Relaxed structures from a DFT study of these cases:
- a Zn vacancy near the interface of amorphous HfO2 on amorphous InGaZn4O7
- a Zn vacancy with added H near the interface of amorphous HfO2 on amorphous InGaZn4O7

They can include metastable forms and reference structures, such as a clean host or a free molecule. Learned potentials proposed many of the starting structures, and made any amorphous part.

A periodic cell (Ga11Hf40In11O157Zn43), relaxed in HSE06:
262
Lattice="11 0 0 0 11 0 0 0 26.5684" pbc="T T T"
O 4.387 8.583 0.133
O 10.971 7.07 0.529
O 2.959 6.442 0.664
In 1.505 2.449 0.868
O 6.77 8.908 0.92
O 9.738 9.436 0.91
Zn 7.337 7.037 1.061
Zn 0.187 10.727 1.057
O 6.172 5.482 1.315
Zn 5.894 1.737 1.445
O 1.309 4.413 1.478
Zn 2.882 8.31 1.477
In 7.991 10.443 1.547
O 5.171 10.918 1.515
O 1.87 9.897 1.55
O 10.886 1.52 2.026
Zn 4.424 5.95 1.985
Zn 10.193 7.839 2.177
Zn 3.341 10.998 2.191
O 7.815 1.355 2.26
O 2.636 1.792 2.498
Zn 5.531 9.086 2.495
O 5.392 3.165 2.616
O 8.89 4.02 2.668
Zn 6.911 4.297 2.695
O 8.447 7.126 2.732
Ga 9.303 2.26 2.754
O 4.256 7.722 2.909
Zn 1.49 5.077 3.247
O 3.47 5.321 3.613
O 7.062 9.872 3.594
Zn 0.975 1.728 3.74
O 0.105 6.407 3.673
In 3.744 3.113 3.779
O 10.221 9.053 4
O 3.989 10.475 4.043
In 9.051 5.582 4.095
Zn 8.175 8.478 4.288
Zn 5.792 0.06 4.496
O 9.906 1.74 4.492
O 1.718 3.411 4.466
O 7.097 4.776 4.628
Ga 3.606 6.945 4.635
O 2.175 8.257 4.571
Ga 0.4 7.833 4.816
Zn 10.07 10.813 4.808
O 5.059 1.91 5.024
O 1.241 0.206 5.119
Ga 2.705 9.935 5.166
Zn 6.374 3.239 5.46
O 8.274 7.082 5.597
O 10.001 4.809 5.848
O 5.019 7.337 5.779
Zn 0.988 4.522 5.942
Zn 9.513 2.907 6.084
O 2.339 5.947 6.143
Zn 6.452 6.028 6.08
O 9.04 10.457 6.409
O 6.041 10.71 6.531
O 0.171 7.796 6.637
Ga 1.17 1.204 6.702
Zn 4.699 1.259 6.796
O 7.736 2.323 6.788
O 5.258 4.34 6.77
O 3.203 9.423 6.9
O 0.339 2.788 6.974
Zn 5.257 8.871 6.963
Ga 7.682 0.451 7.096
In 9.335 6.4 7.264
O 2.87 1.115 7.382
Zn 3.607 5.097 7.385
Zn 2.037 7.531 7.519
Zn 10.281 9.35 7.488
O 0.472 10.9 7.855
O 7.383 5.606 7.962
In 6.491 3.669 8.402
O 5.222 1.989 8.51
Ga 2.619 10.457 8.469
O 3.498 6.673 8.644
O 10.486 5.424 8.706
O 9.363 8.061 8.674
Zn 0.427 3.723 8.808
O 6.172 8.335 8.766
O 2.413 4.045 8.854
O 7.714 0.195 8.963
Zn 3.259 2.312 9.17
O 1.959 8.809 9.184
O 4.21 10.306 9.517
Zn 5.748 0.449 9.582
Ga 0.214 0.649 9.573
Zn 4.147 8.358 9.638
In 7.964 9.195 9.606
In 6.339 6.421 9.683
O 10.482 2.277 9.806
O 2.021 0.704 9.851
O 5.24 4.648 9.941
O 7.474 3.372 10.288
In 3.321 5.409 10.337
Ga 9.963 6.154 10.276
O 10.319 10.31 10.437
Zn 8.124 1.581 10.493
O 8.133 6.379 10.861
In 0.876 8.935 10.927
O 3.81 2.226 11.074
O 4.695 7.114 11.055
O 6.36 1.045 11.306
O 0.033 7.171 11.306
Zn 5.618 3.002 11.404
O 10.286 4.632 11.46
In 3.526 0.139 11.573
Zn 8.324 4.479 11.615
O 7.952 9.317 11.64
Zn 10.631 2.721 11.732
O 2.293 4.811 12.026
Zn 9.362 10.596 12.128
O 4.941 9.713 12.176
O 1.833 10.139 12.212
O 9.052 1.575 12.273
Zn 2.559 2.857 12.347
Zn 8.093 7.594 12.55
Zn 0.51 5.659 12.692
Ga 4.833 8.02 12.756
Zn 6.44 10.8 12.841
O 0.907 2.04 12.992
O 5.166 4.003 13.165
O 3.142 7.054 13.273
O 6.345 7.118 13.415
O 1.72 7.311 13.373
O 3.96 0.91 13.545
O 8.198 4.195 13.532
Zn 1.038 0.034 13.777
Ga 8.309 2.362 13.848
Zn 3.482 5.064 13.752
O 9.438 6.815 13.76
O 10.183 10.072 13.781
Zn 6.46 5.163 13.949
O 6.638 1.691 14.026
O 2.931 3.231 14.343
O 7.214 9.72 14.342
Zn 10.499 8.264 14.389
O 10.953 4.501 14.501
Hf 4.872 2.329 14.703
O 4.607 8.543 14.748
Zn 4.084 10.46 14.854
Hf 1.086 2.881 14.984
O 2.178 9.886 15.007
O 9.375 1.661 15.184
Hf 9.285 5.393 15.275
Hf 2.585 7.821 15.279
Hf 8.799 10.463 15.387
Hf 6.569 7.993 15.514
O 0.996 1.04 15.626
O 3.013 5.862 15.585
O 7.274 6.014 15.557
O 0.612 7.764 15.881
O 5.073 3.922 16.047
O 8.58 8.431 16.052
O 4.796 0.856 16.164
O 8.229 3.898 16.217
O 10.408 9.99 16.501
O 7.65 0.519 16.643
O 1.802 3.462 16.81
Hf 1.396 10.424 16.892
O 5.395 6.645 16.99
O 9.804 6.082 17.112
O 2.899 8.763 17.13
O 5.963 9.172 17.055
Hf 8.787 2.208 17.207
Hf 3.372 4.748 17.213
Hf 6.598 4.807 17.34
Hf 10.224 8.06 17.43
Hf 5.899 0.143 17.716
O 2.023 0.837 18.103
O 10.248 3.568 18.07
Hf 4.486 7.99 18.151
O 10.171 1.05 18.261
O 7.263 2.897 18.304
Hf 0.922 2.393 18.512
O 4.925 4.325 18.526
O 3.042 6.319 18.477
O 0.488 9.377 18.554
O 7.676 5.894 18.739
O 8.853 8.688 18.882
O 4.684 9.956 18.936
O 7.457 0.278 19.098
O 2.334 3.868 19.215
Hf 9.553 5.182 19.186
O 5.133 1.544 19.256
O 0.289 6.859 19.279
Hf 9.332 10.661 19.563
O 5.619 7.495 19.826
Hf 4.206 3.276 20.093
Hf 1.828 5.713 20.148
Hf 7.674 7.729 20.246
Hf 7.199 2.027 20.328
O 8.645 3.681 20.375
Hf 1.072 8.822 20.367
O 0.626 2.05 20.506
Hf 4.359 0.006 20.567
O 2.395 10.354 20.581
O 10.93 4.716 20.73
O 8.987 1.171 20.832
O 2.666 7.599 20.804
O 8.97 6.441 20.928
O 10.858 10.361 21.011
O 5.899 3.445 21.13
O 3.335 1.705 21.171
O 3.574 5.013 21.222
O 8.352 9.533 21.26
O 6.153 0.544 21.458
Hf 10.005 2.781 21.563
Hf 4.711 7.379 21.674
Hf 1.579 0.773 21.831
O 4.711 9.45 21.885
O 10.958 7.974 22.022
O 6.721 7.992 22.137
O 1.387 5.889 22.342
Hf 10.196 5.92 22.485
O 5.774 5.894 22.65
O 7.854 2.541 22.665
Hf 6.598 10.04 22.7
Hf 9.912 9.847 22.837
O 10.843 1.168 22.935
O 1.733 3.211 22.964
Hf 6.547 4.069 22.991
O 1.543 9.735 22.978
O 10.303 3.954 23.2
Hf 2.945 4.649 23.157
O 8.276 5.475 23.443
O 3.593 7.232 23.372
Hf 1.577 7.703 23.385
O 8.298 10.868 23.54
O 4.623 3.479 23.652
O 2.393 0.961 23.766
O 8.868 8.236 23.75
Hf 7.112 7.079 24.077
O 5.732 0.585 24.235
O 10.994 6.738 24.435
Hf 0.528 2.456 24.502
O 6.07 8.884 24.488
Hf 7.76 1.473 24.646
O 10.759 9.684 24.759
Hf 4.069 1.856 24.857
Zn 9.134 4.119 24.89
O 2.48 5.626 24.884
O 7.185 3.546 24.973
Hf 1.833 10.415 24.969
O 9.542 2.079 25.107
O 2.169 8.404 25.215
O 5.613 6.11 25.258
Hf 3.903 7.126 25.475
O 2.39 2.872 25.6
Hf 9.883 8.067 25.619
O 10.979 4.097 25.728
O 3.662 10.996 25.75
O 8.21 6.992 25.883
O 0.83 0.848 26.056
Hf 5.552 10.15 26.061
O 7.299 0.317 26.286
Zn 5.902 4.365 26.252
O 5.113 2.56 26.388
Hf 1.114 5.586 26.42

A periodic cell (Ga11Hf40In11O157Zn43, charge -2), relaxed in HSE06:
262
Lattice="11 0 0 0 11 0 0 0 26.5684" pbc="T T T"
O 4.368 8.603 0.122
O 2.925 6.468 0.65
O 10.943 7.096 0.551
In 1.437 2.505 0.836
O 6.742 8.93 0.905
O 9.695 9.462 0.915
Zn 0.122 10.775 1.02
Zn 7.327 7.066 1.078
O 6.138 5.521 1.304
Zn 5.873 1.758 1.414
Zn 2.837 8.345 1.449
O 1.834 9.943 1.431
O 1.258 4.466 1.46
O 5.134 10.943 1.501
In 7.951 10.467 1.563
O 10.839 1.56 1.995
Zn 4.399 6.009 1.979
Zn 3.284 0.041 2.138
Zn 10.182 7.884 2.211
O 7.789 1.394 2.258
O 2.585 1.838 2.456
Zn 5.488 9.102 2.476
O 5.372 3.189 2.581
Ga 9.272 2.316 2.745
O 8.863 4.078 2.673
Zn 6.881 4.338 2.686
O 8.421 7.189 2.748
O 4.176 7.776 2.887
Zn 1.447 5.141 3.222
O 3.438 5.362 3.578
O 7.011 9.909 3.563
Zn 0.944 1.794 3.726
In 3.702 3.167 3.726
O 0.084 6.474 3.703
O 10.226 9.097 3.985
O 3.9 10.549 3.997
In 9.011 5.651 4.123
Zn 8.165 8.576 4.336
Zn 5.703 0.144 4.404
O 1.681 3.475 4.419
O 9.921 1.819 4.463
O 7.044 4.86 4.592
O 2.132 8.332 4.597
Ga 3.526 6.971 4.65
Zn 10.118 10.88 4.761
Ga 0.368 7.888 4.878
O 4.971 2.009 5.012
O 1.214 0.28 5.142
Ga 2.678 10.003 5.191
Zn 6.323 3.322 5.452
O 8.274 7.154 5.618
O 5.004 7.381 5.694
Zn 0.958 4.585 5.899
O 9.983 4.896 5.861
Zn 9.5 2.995 6.064
O 2.307 6.002 6.074
Zn 6.453 6.104 6.068
O 8.976 10.501 6.243
O 5.952 10.781 6.376
O 7.705 2.4 6.644
Ga 1.134 1.263 6.741
O 0.115 7.924 6.71
Zn 4.643 1.304 6.781
O 5.285 4.436 6.795
Ga 7.614 0.516 6.897
Zn 5.223 8.924 6.861
O 3.206 9.533 6.917
O 0.333 2.874 6.957
Zn 3.617 5.205 7.33
In 9.349 6.537 7.347
O 2.828 1.157 7.43
Zn 10.097 9.51 7.559
Zn 1.898 7.608 7.672
O 0.375 0.011 7.902
O 7.46 5.595 7.902
In 6.482 3.735 8.432
O 5.165 2.095 8.481
O 3.468 6.758 8.521
Ga 2.631 10.512 8.543
O 9.013 8.308 8.619
O 6.043 8.355 8.632
O 7.568 0.326 8.691
O 10.567 5.594 8.731
Zn 0.537 3.912 8.756
O 2.529 4.106 8.818
Zn 3.26 2.367 9.218
O 1.961 8.922 9.268
Zn 4.197 8.372 9.428
Zn 5.782 0.66 9.612
Ga 0.207 0.791 9.606
In 6.761 6.563 9.636
O 4.247 10.405 9.617
In 7.672 9.478 9.688
O 2.031 0.798 9.909
O 10.807 2.534 9.903
O 5.337 5.027 10.036
O 7.293 3.095 10.314
In 3.213 5.55 10.293
O 9.786 10.896 10.333
Ga 10.428 6.219 10.478
Zn 8.338 1.356 10.59
O 1.323 6.414 10.671
O 8.45 5.941 10.759
O 6.96 0.005 11.092
O 4.051 2.201 11.065
O 3.907 7.526 11.236
O 6.917 8.08 11.238
Zn 5.594 3.456 11.329
In 1.779 8.262 11.347
O 10.269 7.922 11.447
In 3.434 0.135 11.539
Zn 8.596 4.173 11.585
O 10.582 4.761 11.744
Zn 10.94 2.825 11.847
Zn 10.329 9.833 11.763
O 1.563 10.189 12.06
O 9.11 2.202 12.189
O 2.704 4.722 12.24
Zn 8.464 7.29 12.243
Ga 5.311 8.118 12.312
Zn 2.87 2.759 12.573
O 4.766 9.841 12.564
Zn 0.986 5.61 12.8
Zn 6.435 10.849 12.935
O 1.064 2.036 13.243
O 5.301 3.956 13.201
O 1.537 7.488 13.411
O 3.845 1.073 13.503
O 8.261 4.289 13.64
O 5.924 6.972 13.601
Zn 0.932 0.086 13.74
O 10.159 10.029 13.675
O 6.674 1.625 13.842
Ga 8.34 2.435 13.837
Zn 3.78 5.132 13.817
O 9.264 6.883 13.923
Zn 6.563 5.164 14.036
Zn 10.729 8.125 14.071
O 7.143 9.573 14.247
O 3.094 3.301 14.582
Hf 4.966 2.34 14.721
O 0.072 4.585 14.679
Zn 4.025 10.49 14.725
O 4.379 8.591 14.976
O 9.311 1.559 15.111
O 2.015 10.178 15.095
Hf 1.218 3.046 15.174
Hf 9.307 5.421 15.305
Hf 2.454 7.981 15.284
Hf 8.749 10.395 15.255
O 3.091 6.053 15.371
Hf 6.432 7.959 15.475
O 7.279 6.041 15.703
O 0.507 7.801 15.903
O 5.266 3.968 15.969
O 4.85 0.845 16.096
O 8.425 8.506 16.13
O 8.306 3.869 16.242
O 0.764 1.511 16.302
O 10.349 10.084 16.414
O 7.637 0.463 16.586
O 1.973 3.742 16.947
O 5.236 6.573 17.005
Hf 1.284 10.538 17.049
Hf 3.575 4.995 17.086
O 5.907 9.133 17.066
Hf 8.864 2.115 17.152
O 9.765 6.131 17.193
O 2.717 8.839 17.218
Hf 10.057 8.156 17.314
Hf 6.684 4.736 17.371
Hf 5.914 0.113 17.697
O 10.272 3.562 18.091
Hf 4.406 8.046 18.133
O 2.124 0.793 18.308
O 10.141 1.011 18.331
O 7.304 2.819 18.255
Hf 0.99 2.413 18.428
O 4.921 4.269 18.474
O 3.019 6.332 18.467
O 0.281 9.437 18.585
O 7.645 5.863 18.8
O 8.776 8.659 18.908
O 4.653 9.966 18.916
O 7.438 0.227 19.081
O 5.129 1.533 19.241
Hf 9.56 5.17 19.195
O 2.276 3.792 19.425
O 0.352 6.883 19.413
Hf 9.326 10.615 19.585
O 5.566 7.504 19.796
Hf 4.18 3.243 20.064
Hf 1.83 5.671 20.183
Hf 7.632 7.682 20.24
Hf 7.183 1.996 20.291
Hf 1.009 8.741 20.348
O 8.622 3.653 20.358
O 0.587 1.999 20.478
O 2.369 10.283 20.601
Hf 4.324 10.981 20.56
O 10.901 4.702 20.749
O 8.944 1.135 20.849
O 2.653 7.591 20.826
O 8.964 6.426 20.938
O 10.839 10.317 21.039
O 5.886 3.418 21.111
O 3.326 1.668 21.183
O 3.63 5.072 21.23
O 8.326 9.506 21.292
O 6.132 0.521 21.439
Hf 9.999 2.744 21.527
Hf 4.677 7.339 21.652
Hf 1.546 0.736 21.788
O 4.701 9.428 21.868
O 6.692 7.96 22.128
O 10.94 7.958 22.055
O 1.383 5.877 22.352
Hf 10.191 5.893 22.479
O 7.836 2.518 22.679
O 5.769 5.874 22.661
Hf 6.588 10.017 22.674
O 10.826 1.162 22.919
Hf 9.89 9.832 22.855
O 1.755 3.24 22.957
Hf 6.538 4.044 22.973
O 1.516 9.727 23.02
O 10.299 3.921 23.184
Hf 2.972 4.666 23.155
O 8.278 5.463 23.445
O 3.591 7.24 23.377
Hf 1.571 7.701 23.392
O 4.625 3.464 23.637
O 8.274 10.85 23.553
O 2.334 0.969 23.767
O 8.85 8.221 23.764
Hf 7.094 7.063 24.073
O 5.713 0.582 24.231
Hf 0.531 2.457 24.459
O 10.99 6.729 24.47
O 6.064 8.878 24.482
Hf 7.746 1.474 24.633
Hf 4.037 1.853 24.837
O 10.721 9.692 24.788
Zn 9.127 4.102 24.877
O 2.48 5.631 24.879
O 7.168 3.551 24.973
Hf 1.801 10.417 24.991
O 9.528 2.079 25.093
O 2.143 8.396 25.226
O 5.592 6.113 25.257
Hf 3.892 7.139 25.475
O 2.381 2.88 25.586
Hf 9.852 8.07 25.637
O 10.977 4.094 25.72
O 3.645 10.998 25.73
O 8.184 6.987 25.892
O 0.797 0.879 26.037
Hf 5.541 10.161 26.04
Zn 5.88 4.374 26.248
O 7.271 0.342 26.295
O 5.083 2.573 26.364
Hf 1.081 5.627 26.388

A periodic cell (Ga11Hf40In11O157Zn43, charge +2), relaxed in HSE06:
262
Lattice="11 0 0 0 11 0 0 0 26.5684" pbc="T T T"
O 4.395 8.628 0.111
O 10.977 7.087 0.506
O 2.976 6.475 0.65
In 1.501 2.477 0.88
O 6.789 8.948 0.899
O 9.751 9.457 0.877
Zn 0.201 10.748 1.046
Zn 7.315 7.064 1.051
O 6.163 5.488 1.317
Zn 2.876 8.359 1.396
Zn 5.906 1.79 1.452
O 1.347 4.448 1.491
In 8.018 10.485 1.516
O 5.181 10.976 1.473
O 1.867 9.925 1.598
O 10.895 1.543 2.019
Zn 4.406 5.955 1.958
Zn 10.186 7.85 2.139
Zn 3.354 0.045 2.156
O 7.829 1.399 2.229
O 2.633 1.818 2.515
Zn 5.551 9.19 2.462
O 8.902 4.063 2.643
Ga 9.316 2.306 2.724
O 5.411 3.152 2.716
Zn 6.915 4.322 2.699
O 8.448 7.146 2.717
O 4.306 7.781 2.824
Zn 1.507 5.131 3.261
O 0.12 6.464 3.64
O 7.102 9.931 3.58
O 3.477 5.42 3.675
Zn 0.976 1.756 3.758
In 3.723 3.133 3.812
O 10.248 9.129 3.956
O 4.054 10.427 3.956
In 9.053 5.601 4.086
Zn 8.159 8.486 4.244
Zn 5.808 0.091 4.511
O 9.928 1.781 4.468
O 1.712 3.46 4.461
Ga 3.769 7.117 4.497
O 7.104 4.742 4.637
Ga 0.421 7.903 4.742
O 2.241 8.269 4.732
Zn 10.02 10.867 4.746
O 4.933 1.879 5.123
Ga 2.777 10.011 5.144
O 1.347 0.293 5.188
Zn 6.3 3.211 5.443
O 8.263 7.105 5.571
O 9.98 4.809 5.84
O 5.052 7.356 5.787
Zn 0.939 4.445 5.978
Zn 9.499 2.911 6.076
Zn 6.484 6.012 6.056
O 9.111 10.58 6.425
O 2.199 5.798 6.468
O 0.037 7.806 6.532
O 6.115 10.707 6.51
Ga 1.192 1.21 6.801
O 7.735 2.326 6.758
O 5.337 4.329 6.83
O 3.478 9.814 6.849
Zn 4.586 1.068 6.856
O 0.316 2.774 7.034
Zn 5.339 8.885 6.98
Ga 7.693 0.478 7.118
In 9.352 6.41 7.24
Zn 3.728 5.158 7.423
Zn 10.245 9.38 7.412
Zn 1.644 7.216 7.561
O 2.782 1.201 7.75
O 7.454 5.603 7.905
O 0.553 10.832 7.924
In 6.642 3.583 8.362
O 5.282 1.946 8.485
Ga 2.622 10.316 8.48
O 10.647 5.534 8.691
O 9.475 8.09 8.692
Zn 0.584 3.819 8.827
O 4.217 6.514 8.798
O 6.263 8.38 8.809
O 2.022 8.487 8.928
O 7.68 0.172 8.985
O 2.553 4.188 8.986
Zn 3.463 2.494 9.121
Zn 5.725 0.374 9.546
In 6.32 6.352 9.52
Ga 0.238 0.606 9.623
In 8.042 9.181 9.643
O 4.193 10.223 9.556
Zn 4.304 8.298 9.716
O 0.04 2.325 9.937
O 7.995 3.326 9.911
O 5.459 4.444 10.196
O 1.819 10.878 10.228
Ga 9.951 6.089 10.285
O 10.165 10.313 10.384
Zn 7.987 1.545 10.503
In 3.528 5.363 10.488
In 0.718 8.86 10.499
O 8.104 6.343 10.805
O 3.562 2.099 11.037
O 6.222 1.122 11.288
O 4.578 7.079 11.282
O 10.972 7.185 11.315
Zn 5.401 2.902 11.501
Zn 8.249 4.401 11.481
O 10.279 4.614 11.481
In 3.495 0.011 11.587
O 7.916 9.284 11.678
Zn 10.561 2.702 11.78
O 4.992 9.7 12.149
Zn 9.311 10.564 12.139
O 8.985 1.535 12.228
O 2.339 4.88 12.165
O 1.914 9.3 12.229
Zn 2.409 2.831 12.352
Zn 8.089 7.529 12.531
O 2.378 8.019 12.57
Zn 0.45 5.663 12.707
Ga 4.898 8.04 12.829
Zn 6.388 10.841 12.885
O 0.819 1.936 13.092
O 5.094 3.942 13.197
O 8.117 4.136 13.403
O 3.855 0.803 13.527
O 6.363 7.089 13.488
O 1.554 7.477 13.58
Ga 8.238 2.333 13.825
Zn 3.47 4.974 13.806
O 9.411 6.825 13.795
O 10.158 10.05 13.773
Zn 6.452 5.103 13.924
O 6.559 1.632 13.99
Zn 0.778 0.149 14.083
Zn 10.682 8.22 14.187
O 2.874 3.133 14.342
O 7.101 9.658 14.359
O 10.93 4.538 14.492
O 4.359 8.42 14.637
Hf 4.797 2.263 14.714
Zn 3.956 10.406 14.902
Hf 1.043 2.953 15.049
O 9.293 1.551 15.115
O 2.01 9.932 15.104
Hf 9.271 5.431 15.321
O 3.046 5.907 15.424
Hf 8.707 10.355 15.375
Hf 6.514 7.911 15.549
O 7.243 5.936 15.584
Hf 2.462 7.853 15.555
O 0.856 1.167 15.827
O 0.516 7.634 15.911
O 5.046 3.882 15.994
O 8.268 3.827 16.127
O 8.442 8.379 16.137
O 4.722 0.814 16.156
O 10.366 9.921 16.449
O 7.608 0.463 16.615
O 1.812 3.575 16.802
O 5.317 6.655 16.961
O 5.788 9.179 16.968
Hf 1.285 10.536 17.051
Hf 8.799 2.139 17.151
Hf 3.412 4.803 17.159
O 9.758 6.073 17.167
Hf 6.608 4.718 17.324
O 2.798 8.884 17.267
Hf 10.149 8.072 17.449
Hf 5.876 0.142 17.72
O 10.22 3.545 18.023
O 2.061 0.928 18.176
O 10.209 1.015 18.214
O 7.261 2.866 18.229
Hf 4.475 8.006 18.209
O 2.997 6.374 18.334
Hf 0.916 2.469 18.536
O 4.903 4.317 18.479
O 0.318 9.493 18.623
O 7.612 5.804 18.703
O 8.774 8.695 18.869
O 4.739 9.951 18.978
O 7.472 0.284 19.062
O 5.132 1.551 19.238
O 2.327 3.921 19.209
Hf 9.476 5.132 19.184
O 0.357 6.995 19.293
Hf 9.36 10.648 19.561
O 5.631 7.492 19.817
Hf 4.191 3.297 20.086
Hf 1.818 5.756 20.125
Hf 7.189 2.009 20.305
O 8.629 3.656 20.334
Hf 7.664 7.772 20.288
Hf 1.068 8.826 20.376
O 0.606 2.085 20.506
O 2.39 10.379 20.544
Hf 4.349 0.032 20.575
O 10.922 4.756 20.681
O 2.734 7.632 20.684
O 8.985 1.168 20.808
O 8.965 6.447 20.88
O 10.87 10.393 21.039
O 5.9 3.459 21.095
O 3.321 1.738 21.158
O 3.582 5.058 21.181
O 8.366 9.539 21.251
O 6.15 0.568 21.452
Hf 9.974 2.776 21.581
Hf 4.695 7.414 21.672
Hf 1.568 0.783 21.815
O 4.698 9.484 21.89
O 10.953 8.013 22.026
O 6.705 8.028 22.143
O 1.396 5.955 22.295
Hf 10.201 5.943 22.455
O 7.876 2.573 22.63
O 5.752 5.918 22.645
Hf 6.57 10.077 22.729
Hf 9.889 9.878 22.836
O 10.844 1.211 22.925
O 1.752 3.296 22.99
Hf 6.55 4.097 22.957
O 1.608 9.752 22.962
Hf 2.975 4.721 23.137
O 10.307 3.995 23.177
O 8.27 5.513 23.397
O 3.565 7.262 23.351
Hf 1.542 7.736 23.425
O 8.287 10.911 23.519
O 4.63 3.512 23.637
O 2.374 1.021 23.753
O 8.84 8.282 23.757
Hf 7.109 7.099 24.078
O 5.732 0.606 24.224
O 10.963 6.748 24.415
Hf 0.554 2.493 24.496
O 6.046 8.9 24.483
Hf 7.771 1.514 24.641
O 10.785 9.679 24.718
Hf 4.064 1.909 24.86
O 7.193 3.584 24.937
Zn 9.148 4.157 24.875
O 2.469 5.679 24.868
Hf 1.847 10.454 24.948
O 9.553 2.116 25.082
O 2.167 8.44 25.237
O 5.611 6.139 25.256
Hf 3.913 7.17 25.456
O 2.402 2.903 25.625
Hf 9.871 8.088 25.611
O 3.662 0.039 25.733
O 10.988 4.118 25.729
O 8.207 6.995 25.877
O 0.836 0.868 26.045
Hf 5.56 10.196 26.043
Zn 5.919 4.399 26.228
O 7.322 0.345 26.258
O 5.132 2.598 26.389
Hf 1.126 5.6 26.424
